Relaxed structures from a DFT study of vanadium on B's site in free-standing monolayer h-BN

They can include metastable forms and reference structures, such as a clean host or a free molecule. Learned potentials proposed many of the starting structures, and made any amorphous part.

A slab (B80N81V, charge -1, net moment 3 μB), relaxed in r2SCAN+rVV10:
162
Lattice="22.4948 0 0 -11.2474 19.4811 0 0 0 16" pbc="T T F"
N -2.5 10.101 6.917
N 0 10.101 6.9
N 2.5 10.101 6.918
B -3.749 10.822 6.93
B -1.25 10.821 6.893
B 1.25 10.821 6.894
B 3.75 10.822 6.933
N -3.75 12.266 6.918
N -1.25 12.266 6.872
N 1.25 12.266 6.873
N 3.75 12.266 6.92
B -2.501 12.988 6.894
B 0 12.987 6.869
B 2.501 12.988 6.895
N -2.5 14.431 6.901
N 0 14.431 6.873
N 2.5 14.431 6.902
B -1.251 15.153 6.893
B 1.251 15.153 6.894
N -1.25 16.595 6.917
N 1.25 16.595 6.918
B 0 17.317 6.93
B 9.996 -0.001 6.996
B 12.499 -0.001 6.996
N 9.996 1.443 7.029
N 12.499 1.443 7.028
B 11.248 2.163 7.035
N -3.749 7.937 7
N -1.25 7.937 6.984
N 1.25 7.937 6.985
N 3.75 7.937 7.004
N 6.248 7.936 7.032
N 16.247 7.935 7.029
B -4.998 8.657 6.996
B -2.499 8.656 6.964
B 0 8.655 6.953
B 2.499 8.656 6.966
B 4.998 8.657 6.999
B 7.497 8.659 7.04
B 14.998 8.659 7.037
N -4.999 10.101 6.965
N 4.999 10.101 6.968
N 7.499 10.102 7.034
N 14.996 10.102 7.032
B -6.249 10.824 6.998
B 6.249 10.824 7.001
N -6.248 12.265 7.005
N 6.249 12.265 7.007
B -5 12.989 6.967
B 5.001 12.989 6.969
N -4.999 14.43 6.987
N 4.999 14.43 6.989
B -3.752 15.153 6.955
B 3.752 15.153 6.956
N -3.749 16.595 6.986
N 3.749 16.595 6.987
B -2.502 17.317 6.965
B 2.502 17.317 6.966
N -2.499 18.76 7.002
N 0 18.76 6.964
N 2.499 18.76 7.002
B 7.495 -0.001 7.078
B 15 -0.001 7.078
N 7.495 1.442 7.111
N 15 1.442 7.109
B 8.743 2.162 7.072
B 13.753 2.162 7.071
N 8.746 3.607 7.084
N 11.248 3.607 7.054
N 13.749 3.607 7.082
B 7.493 4.326 7.113
B 9.996 4.327 7.067
B 12.499 4.327 7.066
B 15.003 4.326 7.11
N -2.501 5.776 7.126
N 0 5.777 7.143
N 2.501 5.776 7.128
N 4.997 5.769 7.112
N 7.497 5.771 7.085
N 9.997 5.772 7.068
N 12.498 5.772 7.067
N 14.998 5.771 7.082
N 17.498 5.769 7.108
B -3.746 6.491 7.076
B -1.248 6.491 7.081
B 1.249 6.491 7.082
B 3.747 6.491 7.079
B 6.244 6.49 7.075
B 8.746 6.493 7.069
B 11.248 6.494 7.066
B 13.749 6.493 7.066
B 16.251 6.49 7.071
N 8.748 7.937 7.059
N 11.248 7.937 7.07
N 13.747 7.937 7.056
B 9.997 8.661 7.071
B 12.498 8.661 7.069
N 9.998 10.103 7.089
N 12.497 10.103 7.088
B 8.749 10.829 7.078
B 11.248 10.829 7.117
B 13.746 10.829 7.076
N 8.749 12.269 7.117
N 13.746 12.269 7.115
B -7.499 12.99 7.081
B 7.499 12.99 7.083
N -7.495 14.427 7.132
N 7.496 14.427 7.133
B -6.25 15.154 7.086
B 6.251 15.154 7.087
N -6.244 16.593 7.147
N 6.245 16.592 7.147
B -5.002 17.317 7.084
B 5.002 17.317 7.085
N -4.994 18.759 7.129
N 4.995 18.759 7.129
B 6.237 2.16 7.199
B 16.258 2.16 7.197
N 6.247 3.606 7.175
N 16.249 3.606 7.173
B 4.99 4.321 7.199
B 17.506 4.321 7.197
N 11.248 12.268 7.181
B 10 12.999 7.205
B 12.495 12.999 7.204
N 4.997 1.442 7.316
N 17.498 1.442 7.315
N 3.748 3.606 7.316
N 18.747 3.606 7.314
B -2.497 4.333 7.28
B 0 4.334 7.33
B 2.497 4.333 7.281
N 9.999 14.432 7.321
N 12.497 14.432 7.321
B -8.743 15.152 7.285
B 8.744 15.152 7.286
B -7.494 17.314 7.334
B 7.494 17.314 7.334
B -6.246 19.477 7.282
B 6.246 19.477 7.282
B 18.763 2.154 7.45
N -1.259 3.633 7.415
N 1.259 3.633 7.416
N -8.73 16.574 7.42
N 8.73 16.574 7.42
N -7.471 18.755 7.418
N 7.471 18.755 7.418
B 3.732 2.154 7.451
B 11.248 15.172 7.455
N 2.506 1.447 7.719
N 19.989 1.447 7.719
N 11.248 16.588 7.722
B -1.241 2.212 7.775
B 1.241 2.212 7.775
B -9.952 17.3 7.778
B 9.952 17.3 7.778
B -8.711 19.45 7.777
B 8.711 19.45 7.777
N 0 1.647 8.146
N -9.821 18.658 8.148
N 9.822 18.658 8.148
V 0 0.001 9.131

A slab (B80N81V, charge -1, net moment 3 μB), relaxed in HSE06:
162
Lattice="22.4557 0 0 -11.2278 19.4472 0 0 0 16" pbc="T T F"
B 0 8.64 6.944
N -2.495 10.083 6.906
N 0 10.083 6.891
N 2.495 10.083 6.907
B -3.743 10.804 6.919
B -1.248 10.803 6.884
B 1.248 10.803 6.884
B 3.743 10.804 6.92
N -3.743 12.245 6.907
N -1.248 12.244 6.864
N 1.248 12.244 6.864
N 3.743 12.244 6.908
B -2.496 12.965 6.884
B 0 12.965 6.86
B 2.496 12.965 6.885
N -2.496 14.406 6.891
N 0 14.406 6.864
N 2.496 14.406 6.892
B -3.745 15.127 6.945
B -1.249 15.126 6.884
B 1.249 15.126 6.884
B 3.745 15.127 6.945
N -1.248 16.567 6.907
N 1.248 16.567 6.907
B 0 17.287 6.919
B 9.979 0 6.984
B 12.477 0 6.984
N 9.979 1.44 7.015
N 12.477 1.44 7.015
B 11.228 2.159 7.021
N 11.228 3.601 7.038
B 12.478 4.32 7.05
N 9.98 5.762 7.049
N 12.476 5.762 7.049
B 11.228 6.482 7.047
B 13.726 6.481 7.05
N -3.743 7.923 6.99
N -1.248 7.923 6.975
N 1.248 7.923 6.975
N 3.743 7.923 6.991
N 6.237 7.922 7.016
N 8.732 7.923 7.039
N 11.228 7.924 7.05
N 13.723 7.923 7.038
N 16.219 7.922 7.015
B -4.989 8.642 6.983
B -2.494 8.641 6.954
B 2.494 8.641 6.954
B 4.989 8.642 6.985
B 7.484 8.644 7.022
B 14.972 8.644 7.021
N -4.99 10.084 6.952
N 4.991 10.084 6.954
N 7.486 10.085 7.017
N 14.97 10.085 7.016
B -6.238 10.805 6.984
B 6.238 10.805 6.986
N -6.238 12.244 6.992
N 6.238 12.244 6.993
B -4.992 12.967 6.955
B 4.992 12.967 6.956
N -4.99 14.405 6.976
N 4.99 14.405 6.977
N -3.743 16.566 6.976
N 3.743 16.566 6.977
B -2.497 17.287 6.955
B 2.498 17.287 6.955
N -2.495 18.727 6.991
N 0 18.727 6.952
N 2.495 18.727 6.991
B 7.482 -0.001 7.068
B 14.974 -0.001 7.068
N 7.482 1.44 7.1
N 14.974 1.44 7.1
B 8.727 2.159 7.06
B 13.729 2.159 7.059
N 8.731 3.601 7.069
N 13.725 3.601 7.068
B 7.479 4.318 7.099
B 9.978 4.32 7.05
B 14.977 4.318 7.099
N -2.497 5.766 7.118
N 0 5.767 7.135
N 2.497 5.766 7.118
N 4.988 5.759 7.1
N 7.484 5.761 7.069
N 14.972 5.761 7.068
N 17.468 5.759 7.099
B -3.74 6.48 7.067
B -1.246 6.48 7.073
B 1.246 6.479 7.073
B 3.74 6.48 7.067
B 6.233 6.478 7.06
B 8.73 6.481 7.051
B 16.223 6.478 7.059
B 9.98 8.646 7.051
B 12.476 8.646 7.051
N 9.981 10.086 7.071
N 12.475 10.086 7.07
B 8.734 10.81 7.061
B 11.228 10.811 7.101
B 13.722 10.81 7.06
N 8.734 12.248 7.102
N 13.721 12.248 7.101
B -7.486 12.968 7.069
B 7.486 12.968 7.07
N -7.482 14.402 7.12
N 7.482 14.402 7.121
B -6.24 15.128 7.075
B 6.24 15.128 7.076
N -6.233 16.564 7.137
N 6.233 16.564 7.137
B -4.993 17.287 7.075
B 4.993 17.287 7.075
N -4.985 18.726 7.12
N 4.986 18.726 7.12
B 6.226 2.156 7.19
B 16.23 2.156 7.189
N 6.236 3.6 7.165
N 16.22 3.6 7.164
B 4.981 4.314 7.19
B 17.475 4.314 7.189
N 11.228 12.247 7.167
B 9.982 12.977 7.192
B 12.473 12.977 7.191
N 4.988 1.44 7.31
N 17.468 1.44 7.31
N 3.741 3.599 7.309
N 18.715 3.599 7.309
B -2.493 4.326 7.273
B 0 4.327 7.323
B 2.493 4.326 7.273
N 9.981 14.408 7.312
N 12.474 14.408 7.311
B -8.728 15.125 7.275
B 8.728 15.125 7.276
B -7.481 17.284 7.325
B 7.481 17.284 7.326
B -6.235 19.444 7.275
B 6.235 19.443 7.275
B 3.724 2.15 7.447
B 18.732 2.15 7.447
N -1.257 3.628 7.41
N 1.257 3.628 7.409
B 11.228 15.147 7.449
N -8.715 16.545 7.411
N 8.714 16.544 7.412
N -7.457 18.722 7.41
N 7.457 18.722 7.411
N 2.502 1.444 7.719
N 19.955 1.444 7.718
N 11.228 16.559 7.72
B -1.238 2.211 7.775
B 1.238 2.211 7.775
B -9.932 17.269 7.777
B 9.932 17.27 7.778
B -8.694 19.414 7.776
B 8.694 19.414 7.778
N 0 1.652 8.154
N -9.797 18.621 8.155
N 9.797 18.621 8.158
V 0.001 0.001 9.14

A slab (B80N81V, charge -2, net moment 2 μB), relaxed in r2SCAN+rVV10:
162
Lattice="22.4948 0 0 -11.2474 19.4811 0 0 0 16" pbc="T T F"
N -2.5 10.101 6.915
N 0 10.1 6.9
N 2.5 10.101 6.915
B -3.75 10.822 6.927
B -1.25 10.821 6.892
B 1.25 10.821 6.892
B 3.75 10.822 6.927
N -3.75 12.266 6.915
N -1.25 12.265 6.872
N 1.25 12.265 6.872
N 3.75 12.266 6.915
B -2.501 12.988 6.892
B 0 12.987 6.868
B 2.501 12.988 6.892
N -2.5 14.431 6.9
N 0 14.431 6.872
N 2.5 14.431 6.9
B -1.251 15.152 6.892
B 1.251 15.152 6.893
N -1.25 16.595 6.915
N 1.25 16.595 6.916
B 0 17.317 6.928
B 9.996 -0.001 6.991
B 12.499 -0.001 6.992
N 9.996 1.443 7.021
N 12.499 1.443 7.022
B 11.247 2.163 7.026
N 11.247 3.607 7.042
B 11.247 6.493 7.049
N -3.749 7.936 7
N -1.25 7.936 6.986
N 1.25 7.936 6.986
N 3.749 7.936 6.999
N 6.248 7.935 7.021
N 8.748 7.937 7.041
N 13.747 7.937 7.042
N 16.247 7.935 7.021
B -4.998 8.657 6.991
B -2.499 8.656 6.964
B 0 8.655 6.954
B 2.499 8.656 6.964
B 4.998 8.657 6.991
B 7.497 8.659 7.026
B 14.998 8.659 7.026
N -4.999 10.101 6.96
N 4.999 10.101 6.96
N 7.499 10.102 7.021
N 14.996 10.102 7.021
B -6.249 10.824 6.991
B 6.249 10.824 6.991
N -6.249 12.265 6.999
N 6.249 12.266 6.999
B -5 12.989 6.964
B 5 12.989 6.964
N -4.999 14.43 6.986
N 4.999 14.43 6.986
B -3.752 15.153 6.954
B 3.751 15.153 6.955
N -3.749 16.595 6.986
N 3.749 16.595 6.987
B -2.502 17.317 6.964
B 2.502 17.317 6.964
N -2.499 18.76 6.999
N 0 18.76 6.96
N 2.499 18.76 7
B 7.495 -0.001 7.076
B 14.999 -0.001 7.077
N 7.495 1.442 7.107
N 15 1.442 7.108
B 8.743 2.162 7.065
B 13.752 2.162 7.066
N 8.746 3.607 7.073
N 13.749 3.607 7.074
B 7.493 4.326 7.104
B 9.996 4.327 7.053
B 12.499 4.327 7.054
B 15.002 4.326 7.105
N -2.501 5.776 7.13
N 0 5.777 7.148
N 2.501 5.776 7.13
N 4.997 5.769 7.107
N 7.497 5.771 7.073
N 9.997 5.772 7.051
N 12.498 5.772 7.052
N 14.998 5.771 7.074
N 17.498 5.769 7.108
B -3.747 6.492 7.077
B -1.249 6.491 7.086
B 1.249 6.491 7.086
B 3.747 6.492 7.076
B 6.244 6.49 7.065
B 8.746 6.493 7.053
B 13.749 6.493 7.054
B 16.251 6.49 7.066
N 11.247 7.937 7.051
B 9.997 8.66 7.053
B 12.497 8.66 7.053
N 9.998 10.103 7.073
N 12.497 10.103 7.073
B 8.749 10.828 7.065
B 11.247 10.829 7.104
B 13.746 10.828 7.065
N 8.749 12.269 7.107
N 13.745 12.269 7.107
B -7.499 12.99 7.076
B 7.499 12.99 7.077
N -7.496 14.427 7.13
N 7.495 14.427 7.13
B -6.25 15.154 7.085
B 6.25 15.154 7.086
N -6.245 16.592 7.148
N 6.244 16.592 7.149
B -5.002 17.317 7.085
B 5.001 17.317 7.086
N -4.995 18.759 7.13
N 4.994 18.759 7.131
B 6.238 2.16 7.197
B 16.257 2.16 7.198
N 6.246 3.606 7.171
N 16.248 3.606 7.172
B 4.99 4.322 7.197
B 17.505 4.322 7.198
N 11.247 12.268 7.171
B 10 12.999 7.197
B 12.495 12.999 7.197
N 4.997 1.442 7.318
N 17.498 1.442 7.319
N 3.748 3.606 7.318
N 18.747 3.606 7.319
B -2.498 4.333 7.285
B 0 4.334 7.336
B 2.498 4.333 7.284
N 9.998 14.432 7.318
N 12.496 14.432 7.318
B -8.743 15.151 7.284
B 8.743 15.151 7.285
B -7.493 17.314 7.336
B 7.493 17.313 7.336
B -6.246 19.477 7.284
B 6.246 19.477 7.285
N -1.259 3.633 7.422
N 1.259 3.633 7.421
N -8.73 16.574 7.421
N 8.73 16.574 7.421
N -7.471 18.755 7.421
N 7.471 18.755 7.422
B 3.732 2.155 7.453
B 18.763 2.155 7.454
B 11.247 15.171 7.454
N 2.506 1.447 7.722
N 19.989 1.447 7.723
N 11.247 16.587 7.722
B -1.242 2.212 7.78
B 1.242 2.212 7.779
B -9.952 17.299 7.779
B 9.952 17.299 7.78
B -8.71 19.45 7.779
B 8.71 19.45 7.78
N 0 1.646 8.15
N -9.822 18.658 8.149
N 9.822 18.658 8.15
V 0 0 9.132

A slab (B80N81V, charge -2, net moment 4 μB), relaxed in r2SCAN+rVV10:
162
Lattice="22.4948 0 0 -11.2474 19.4811 0 0 0 16" pbc="T T F"
N -2.5 10.101 6.924
N 0 10.101 6.912
N 2.5 10.101 6.924
B -3.75 10.822 6.934
B -1.25 10.822 6.905
B 1.25 10.822 6.905
B 3.75 10.822 6.934
N -3.75 12.266 6.924
N -1.25 12.266 6.888
N 1.25 12.266 6.888
N 3.75 12.266 6.924
B -2.5 12.988 6.905
B 0 12.987 6.885
B 2.5 12.988 6.904
N -2.5 14.431 6.911
N 0 14.431 6.887
N 2.5 14.43 6.911
B -1.251 15.152 6.904
B 1.251 15.152 6.904
N -1.25 16.595 6.923
N 1.25 16.595 6.923
B 0 17.317 6.933
B 9.996 0 6.988
B 12.498 0 6.987
N 9.996 1.443 7.013
N 12.498 1.443 7.012
B 11.247 2.163 7.016
N 11.247 3.607 7.029
B 9.996 4.327 7.04
B 12.499 4.327 7.04
N 9.997 5.772 7.037
N 12.498 5.772 7.037
B 8.746 6.492 7.04
B 11.247 6.493 7.035
B 13.749 6.492 7.04
N -3.749 7.937 6.997
N -1.25 7.937 6.988
N 1.25 7.937 6.988
N 3.75 7.937 6.997
N 6.248 7.935 7.014
N 8.748 7.937 7.029
N 11.248 7.937 7.037
N 13.747 7.937 7.029
N 16.247 7.935 7.014
B -4.998 8.657 6.989
B -2.499 8.656 6.967
B 0 8.656 6.96
B 2.499 8.656 6.967
B 4.998 8.657 6.989
B 7.497 8.659 7.017
B 9.997 8.66 7.04
B 12.498 8.66 7.04
B 14.998 8.659 7.017
N -4.999 10.101 6.961
N 4.999 10.101 6.961
N 7.499 10.102 7.013
N 14.996 10.102 7.013
B -6.249 10.824 6.988
B 6.249 10.824 6.988
N -6.249 12.265 6.997
N 6.249 12.265 6.996
B -5 12.989 6.966
B 5 12.989 6.966
N -4.999 14.43 6.987
N 4.999 14.43 6.986
B -3.751 15.153 6.959
B 3.751 15.153 6.958
N -3.749 16.595 6.987
N 3.749 16.595 6.986
B -2.502 17.317 6.966
B 2.501 17.317 6.965
N -2.499 18.76 6.996
N 0 18.76 6.96
N 2.499 18.76 6.996
B 7.495 -0.001 7.068
B 14.999 -0.001 7.067
N 7.495 1.442 7.095
N 15 1.443 7.094
B 8.743 2.162 7.054
B 13.752 2.162 7.053
N 8.746 3.607 7.06
N 13.749 3.607 7.059
B 7.493 4.326 7.09
B 15.002 4.326 7.09
N -2.501 5.776 7.119
N 0 5.777 7.138
N 2.501 5.776 7.12
N 4.997 5.769 7.096
N 7.497 5.771 7.06
N 14.998 5.771 7.06
N 17.498 5.769 7.096
B -3.747 6.492 7.068
B -1.249 6.491 7.079
B 1.249 6.491 7.079
B 3.747 6.491 7.069
B 6.244 6.49 7.055
B 16.251 6.49 7.054
N 9.998 10.103 7.06
N 12.497 10.103 7.06
B 8.749 10.828 7.054
B 11.247 10.829 7.09
B 13.746 10.828 7.054
N 8.75 12.269 7.095
N 13.745 12.269 7.095
B -7.499 12.99 7.068
B 7.499 12.99 7.067
N -7.496 14.427 7.119
N 7.496 14.427 7.118
B -6.25 15.154 7.078
B 6.25 15.154 7.077
N -6.245 16.593 7.137
N 6.245 16.592 7.136
B -5.002 17.317 7.078
B 5.001 17.317 7.077
N -4.995 18.759 7.119
N 4.995 18.759 7.118
B 6.237 2.16 7.183
B 16.257 2.16 7.182
N 6.246 3.606 7.157
N 16.248 3.606 7.156
B 4.99 4.321 7.183
B 17.505 4.321 7.182
N 11.247 12.268 7.156
B 10 12.999 7.182
B 12.495 12.999 7.182
N 4.996 1.442 7.301
N 17.498 1.442 7.3
N 3.748 3.606 7.302
N 18.747 3.605 7.3
B -2.498 4.333 7.268
B 0 4.334 7.32
B 2.498 4.333 7.27
N 9.999 14.432 7.3
N 12.496 14.433 7.3
B -8.744 15.152 7.268
B 8.744 15.151 7.267
B -7.494 17.314 7.319
B 7.494 17.314 7.317
B -6.246 19.477 7.269
B 6.246 19.477 7.267
B 3.732 2.154 7.436
B 18.763 2.154 7.434
N -1.259 3.632 7.402
N 1.259 3.632 7.403
B 11.247 15.172 7.434
N -8.731 16.575 7.402
N 8.731 16.575 7.401
N -7.472 18.755 7.402
N 7.472 18.755 7.401
N 2.506 1.447 7.704
N 19.989 1.446 7.702
N 11.247 16.588 7.703
B -1.241 2.211 7.759
B 1.241 2.211 7.761
B -9.953 17.3 7.76
B 9.953 17.3 7.759
B -8.711 19.45 7.761
B 8.711 19.45 7.758
N 0 1.645 8.13
N -9.822 18.658 8.132
N 9.823 18.658 8.129
V -0.001 0 9.115

A slab (B80N81V, charge -2, net moment 2 μB), relaxed in HSE06:
162
Lattice="22.4557 0 0 -11.2278 19.4472 0 0 0 16" pbc="T T F"
B -2.495 8.64 6.941
B 0 8.639 6.931
B 2.495 8.64 6.94
N -4.991 10.083 6.931
N -2.496 10.083 6.891
N 0 10.082 6.878
N 2.495 10.083 6.894
N 4.991 10.083 6.937
B -3.744 10.803 6.902
B -1.248 10.802 6.872
B 1.248 10.802 6.874
B 3.744 10.803 6.908
N -3.743 12.244 6.891
N -1.248 12.244 6.855
N 1.248 12.244 6.859
N 3.743 12.245 6.902
B -4.993 12.966 6.938
B -2.497 12.965 6.876
B 0 12.965 6.858
B 2.497 12.965 6.884
N -2.495 14.406 6.89
N 0 14.406 6.87
N 2.496 14.406 6.9
B -3.745 15.127 6.943
B -1.248 15.127 6.891
B 1.249 15.127 6.897
N -1.248 16.567 6.921
N 1.248 16.567 6.927
B 0 17.288 6.94
B 9.979 0.001 7.004
B 12.477 0.001 7.01
N 9.979 1.44 7.033
N 12.477 1.44 7.039
B 11.228 2.161 7.039
N 11.228 3.601 7.048
N 9.98 5.762 7.041
N 12.476 5.762 7.044
B 6.234 6.478 7.047
B 8.731 6.481 7.037
B 11.228 6.482 7.035
B 13.725 6.481 7.041
N -3.743 7.922 6.979
N -1.248 7.922 6.964
N 1.247 7.922 6.962
N 3.743 7.922 6.975
N 6.237 7.921 6.998
N 8.732 7.923 7.019
N 11.228 7.924 7.028
N 13.723 7.923 7.019
N 16.219 7.921 7
B -4.99 8.641 6.968
B 4.99 8.641 6.967
B 7.485 8.643 7.001
B 9.98 8.645 7.027
B 12.475 8.645 7.027
B 14.971 8.643 7.001
N 7.486 10.085 6.995
N 9.981 10.086 7.043
N 12.475 10.086 7.04
N 14.969 10.085 6.989
B -6.239 10.805 6.96
B 6.239 10.805 6.969
B 8.734 10.81 7.038
B 13.721 10.81 7.031
N -6.238 12.245 6.967
N 6.238 12.245 6.982
B -7.487 12.968 7.044
B 4.992 12.967 6.953
N -4.99 14.406 6.965
N 4.99 14.405 6.984
B 3.745 15.127 6.959
N -3.742 16.566 6.981
N 3.742 16.566 6.998
B -2.497 17.288 6.968
B 2.497 17.288 6.979
N -2.494 18.727 7.008
N 0 18.727 6.976
N 2.495 18.727 7.019
B 7.483 0 7.08
B 14.973 0 7.096
N 7.482 1.44 7.111
N 14.974 1.44 7.126
B 8.728 2.16 7.072
B 13.728 2.16 7.081
N 8.731 3.601 7.074
N 13.725 3.601 7.082
B 7.48 4.319 7.098
B 9.979 4.321 7.052
B 12.477 4.321 7.056
B 14.976 4.319 7.108
N -2.497 5.765 7.117
N 0 5.766 7.13
N 2.497 5.765 7.109
N 4.988 5.758 7.089
N 7.484 5.761 7.059
N 14.972 5.761 7.067
N 17.468 5.758 7.1
B -3.741 6.479 7.063
B -1.247 6.478 7.068
B 1.247 6.478 7.064
B 3.741 6.479 7.055
B 16.222 6.478 7.054
B 11.228 10.81 7.072
N 8.734 12.249 7.083
N 11.228 12.248 7.139
N 13.721 12.249 7.072
B 7.486 12.968 7.06
N -7.483 14.402 7.101
N 7.482 14.402 7.121
B -6.24 15.128 7.064
B 6.239 15.128 7.085
N -6.233 16.564 7.132
B -4.993 17.287 7.078
B 4.993 17.287 7.099
N -4.985 18.726 7.127
N 4.985 18.726 7.148
B 6.227 2.157 7.196
B 16.229 2.157 7.213
N 6.235 3.6 7.165
N 16.22 3.6 7.18
B 4.981 4.314 7.186
B 17.474 4.314 7.2
B 9.983 12.977 7.173
B 12.473 12.977 7.166
N 6.233 16.564 7.156
N 4.988 1.44 7.314
N 17.468 1.44 7.335
N 3.741 3.599 7.307
N 18.715 3.599 7.323
B -2.494 4.325 7.281
B 0 4.326 7.325
B 2.494 4.325 7.27
N 9.981 14.408 7.301
N 12.474 14.408 7.292
B -8.729 15.125 7.26
B 8.728 15.125 7.277
B -7.481 17.284 7.321
B 7.48 17.283 7.345
B -6.234 19.444 7.279
B 6.234 19.444 7.301
B 3.725 2.15 7.448
N -1.257 3.628 7.417
N 1.257 3.627 7.41
B 11.228 15.146 7.438
N -8.715 16.545 7.403
N 8.715 16.544 7.423
N -7.457 18.722 7.411
N 7.457 18.722 7.435
B 18.731 2.151 7.467
N 2.502 1.443 7.72
N 19.955 1.444 7.737
N 11.229 16.558 7.719
B -1.238 2.211 7.787
B 1.24 2.211 7.778
B -9.932 17.268 7.774
B 9.934 17.268 7.787
B -8.693 19.414 7.777
B 8.695 19.413 7.797
N 0.002 1.652 8.16
N -9.797 18.62 8.155
N 9.801 18.62 8.171
V 0.008 0.002 9.145

A slab (B80N81V, charge +2), relaxed in rev-vdW-DF2:
162
Lattice="22.5838 0 0 -11.2919 19.5581 0 0 0 16" pbc="T T F"
B 10.041 0.003 7.211
B 12.543 0.003 7.211
N 10.038 1.45 7.203
N 12.546 1.45 7.202
B 8.788 2.177 7.225
B 11.292 2.176 7.19
B 13.795 2.177 7.224
N 8.784 3.623 7.208
N 11.292 3.623 7.178
N 13.8 3.623 7.207
B 10.04 4.349 7.18
B 12.544 4.349 7.179
B 7.535 4.351 7.232
B 15.048 4.35 7.231
N 7.53 5.795 7.207
N 10.038 5.795 7.169
N 12.546 5.795 7.168
N 15.054 5.795 7.205
B 6.28 6.522 7.223
B 8.786 6.52 7.179
B 11.292 6.519 7.163
B 13.798 6.52 7.178
B 16.304 6.522 7.222
N -3.766 7.969 7.235
N 3.767 7.969 7.236
N 6.275 7.968 7.2
N 8.784 7.968 7.175
N 11.292 7.967 7.167
N 13.8 7.967 7.174
N 16.309 7.968 7.198
B -2.513 8.696 7.233
B 0 8.696 7.247
B 2.513 8.696 7.234
B 5.023 8.694 7.207
B 7.531 8.691 7.187
B 10.038 8.689 7.177
B 12.546 8.689 7.177
B 15.053 8.691 7.186
B 17.561 8.694 7.206
N -5.02 10.14 7.197
N -2.51 10.14 7.205
N 0 10.14 7.21
N 2.51 10.14 7.205
N 5.02 10.14 7.198
N 7.529 10.14 7.199
N 10.038 10.14 7.204
N 12.546 10.14 7.203
N 15.054 10.14 7.198
B -3.765 10.865 7.199
B -1.256 10.866 7.2
B 1.256 10.866 7.2
B 3.765 10.865 7.2
B 6.274 10.861 7.207
B 8.783 10.859 7.221
B 11.292 10.857 7.228
B 13.8 10.859 7.22
B 16.309 10.861 7.206
N -6.274 12.312 7.234
N -3.765 12.314 7.205
N -1.255 12.314 7.191
N 1.255 12.314 7.191
N 3.765 12.314 7.206
N 6.274 12.312 7.235
B -5.018 13.034 7.233
B -2.509 13.038 7.2
B 0 13.039 7.189
B 2.509 13.038 7.201
B 5.018 13.034 7.234
N -2.511 14.488 7.212
N 0 14.488 7.192
N 2.511 14.488 7.212
B -3.761 15.21 7.249
B -1.254 15.213 7.202
B 1.254 15.212 7.202
B 3.761 15.21 7.249
N -1.255 16.662 7.208
N 1.255 16.662 7.208
B -2.505 17.387 7.237
B 0 17.387 7.203
B 2.505 17.387 7.237
N -2.507 18.835 7.239
N 0 18.835 7.202
N 2.507 18.835 7.239
B 7.54 0.004 7.287
B 15.043 0.004 7.286
N 7.53 1.451 7.278
N 15.054 1.451 7.277
B 6.287 2.181 7.333
B 16.296 2.18 7.332
N 6.276 3.624 7.298
N 16.307 3.623 7.296
B 5.032 4.355 7.332
B 17.552 4.355 7.331
N 5.022 5.796 7.276
N 17.562 5.795 7.275
B -1.261 6.53 7.339
B 1.261 6.53 7.339
B 3.774 6.528 7.284
B 18.81 6.528 7.283
N -1.256 7.967 7.268
N 1.256 7.967 7.269
N 8.783 12.311 7.273
N 11.292 12.311 7.293
N 13.8 12.312 7.273
B 7.525 13.026 7.283
B 10.037 13.023 7.329
B 12.547 13.023 7.329
B 15.058 13.026 7.282
N -5.02 14.487 7.269
N 5.02 14.487 7.27
B -6.267 15.201 7.339
B 6.267 15.201 7.34
N -3.764 16.662 7.271
N 3.764 16.662 7.271
B -5.006 17.385 7.341
B 5.006 17.385 7.341
N 5.024 1.452 7.438
N 17.56 1.452 7.437
N 3.769 3.625 7.438
N 18.814 3.625 7.436
N -2.515 5.801 7.353
N 0 5.798 7.399
N 2.515 5.801 7.354
N -7.525 14.48 7.353
N 7.525 14.48 7.353
N 10.037 14.481 7.435
N 12.547 14.481 7.435
N -6.271 16.659 7.4
N 6.271 16.659 7.4
N -5.011 18.835 7.356
N 5.011 18.835 7.356
B 5.05 0.006 7.454
B 17.533 0.006 7.453
B 3.789 2.188 7.519
B 18.795 2.188 7.518
B 0 4.374 7.526
B 2.531 4.371 7.453
B 20.053 4.371 7.452
B 8.772 15.181 7.451
B 11.292 15.183 7.516
B 13.812 15.181 7.451
B -7.504 17.371 7.526
B 7.504 17.371 7.526
N -1.266 3.644 7.58
N 1.266 3.644 7.581
N -8.769 16.64 7.58
N 8.769 16.64 7.58
N -7.503 18.832 7.581
N 7.503 18.832 7.581
N 2.519 1.455 7.719
N 20.064 1.454 7.719
N 11.292 16.649 7.718
B 2.588 0.009 7.769
B 19.996 0.009 7.769
B 1.302 2.236 7.769
B 21.282 2.236 7.768
B 10.006 17.312 7.768
B 12.578 17.313 7.768
N 0 1.577 8.055
N -9.927 18.769 8.055
N 9.926 18.769 8.056
V 0 0 8.837
